Relaxed surfaces of LaBiTe3 (R3m)

Miller indices refer to the conventional cell with roughly a = 4.5 Å, c = 31.2 Å. A slab's termination, or an adsorbate's site, needn't be the most stable one. Unless it was free, the lattice is the bulk crystal's, which may come from another functional.

A (0001) slab (1 Bi, 1 La and 3 Te atoms), relaxed in r2SCAN+rVV10 with the first atom held:
5
Lattice="4.5037 0 0 -2.2518 3.9003 0 0 0 23.1499" pbc="T T F"
Te 0 2.6 11.599
Te 0 0 7.818
La 2.252 1.3 9.48
Bi 0 0 13.639
Te 2.252 1.3 15.265

A (11-20) slab (6 Bi, 6 La and 18 Te atoms), relaxed in r2SCAN+rVV10:
30
Lattice="7.8006 0 0 2.6002 10.5265 0 0 0 26.8992" pbc="T T F"
Te 7.835 7.269 7.19
Te 0.09 0.031 7.811
La 5.166 8.527 7.751
Te 2.569 3.613 7.993
Bi 4.944 2.012 8.218
La 9.115 8.345 9.761
Bi 1.185 1.897 9.922
Te 4.049 6.739 9.912
Te 6.495 10.401 10.013
Te 6.471 3.603 10.16
Te 7.876 6.674 12.167
Te 2.617 10.306 12.316
Te 2.688 3.621 12.364
La 5.193 8.278 12.397
Bi 5.213 2.004 12.528
Bi 1.313 2.004 14.371
Te 6.588 3.621 14.535
La 9.093 8.278 14.502
Te 6.517 10.306 14.583
Te 3.976 6.674 14.733
Te 2.571 3.603 16.74
Te 2.595 10.401 16.886
Bi 5.085 1.897 16.978
Te 7.949 6.739 16.987
La 5.215 8.345 17.138
Bi 1.044 2.012 18.682
Te 6.469 3.613 18.906
Te 3.99 0.031 19.088
La 9.066 8.527 19.149
Te 3.935 7.269 19.709

A (0 1 -1 11) slab (6 Bi, 6 La and 18 Te atoms), relaxed in r2SCAN+rVV10 with the first 14 atoms held:
30
Lattice="4.5037 0 0 2.2518 17.7575 0 0 0 30.1658" pbc="T T F"
Te 2.252 15.439 12.444
Bi 4.504 7.454 12.562
Te 2.252 9.463 13.097
La 4.504 17.504 13.056
Te 4.504 2.016 13.946
Te 4.504 12.298 14.756
Bi 2.252 4.313 14.874
Te 4.504 6.322 15.41
La 2.252 14.363 15.368
Te 4.504 16.632 16.258
Te 2.252 9.157 17.068
Bi 4.504 1.172 17.186
Te 2.252 3.181 17.722
La 4.504 11.222 17.68
Te 4.505 4.178 7.807
La 2.253 6.165 8.673
Te 4.505 8.28 9.411
Te 2.251 0.762 10.136
Bi 2.254 10.721 10.366
La 4.503 2.836 10.63
Te 4.506 12.554 10.808
Te 2.252 5.065 11.672
Te 2.252 13.582 18.611
Bi 4.505 15.972 19.469
Te 4.505 5.958 19.799
La 2.253 7.967 19.971
Te 4.504 0.144 20.081
Te 4.502 10.393 20.885
Bi 2.249 12.693 21.402
Te 4.501 14.662 22.201

A (01-18) slab (6 Bi, 6 La and 18 Te atoms), relaxed in r2SCAN+rVV10 with the first 10 atoms held:
30
Lattice="4.5037 0 0 0 14.7981 0 0 0 31.0913" pbc="T T F"
Te 0 14.072 13.369
La 2.252 1.409 13.65
Te 0 3.79 14.175
Bi 2.252 6.204 14.733
Te 0 8.272 14.948
Te 2.252 11.331 16.143
La 0 13.466 16.425
Te 2.252 1.049 16.95
Bi 0 3.462 17.507
Te 2.252 5.53 17.722
Te 0 4.93 7.751
La 2.252 7.022 8.285
Te 0 9.256 8.661
Bi 2.252 11.812 9.343
Te 0 13.685 9.477
Te 2.252 1.949 10.603
La 0 4.075 10.77
Te 2.252 6.427 11.402
Bi 0 8.92 11.832
Te 2.252 10.926 12.228
Te 0 8.447 18.964
La 2.252 10.562 19.197
Te 0 13.047 19.721
Bi 2.252 0.904 20.21
Te 0 2.912 20.56
La 0 7.787 22.011
Te 2.252 5.741 22.054
Te 2.252 10.288 22.488
Bi 0 12.704 22.616
Te 2.252 14.753 23.096
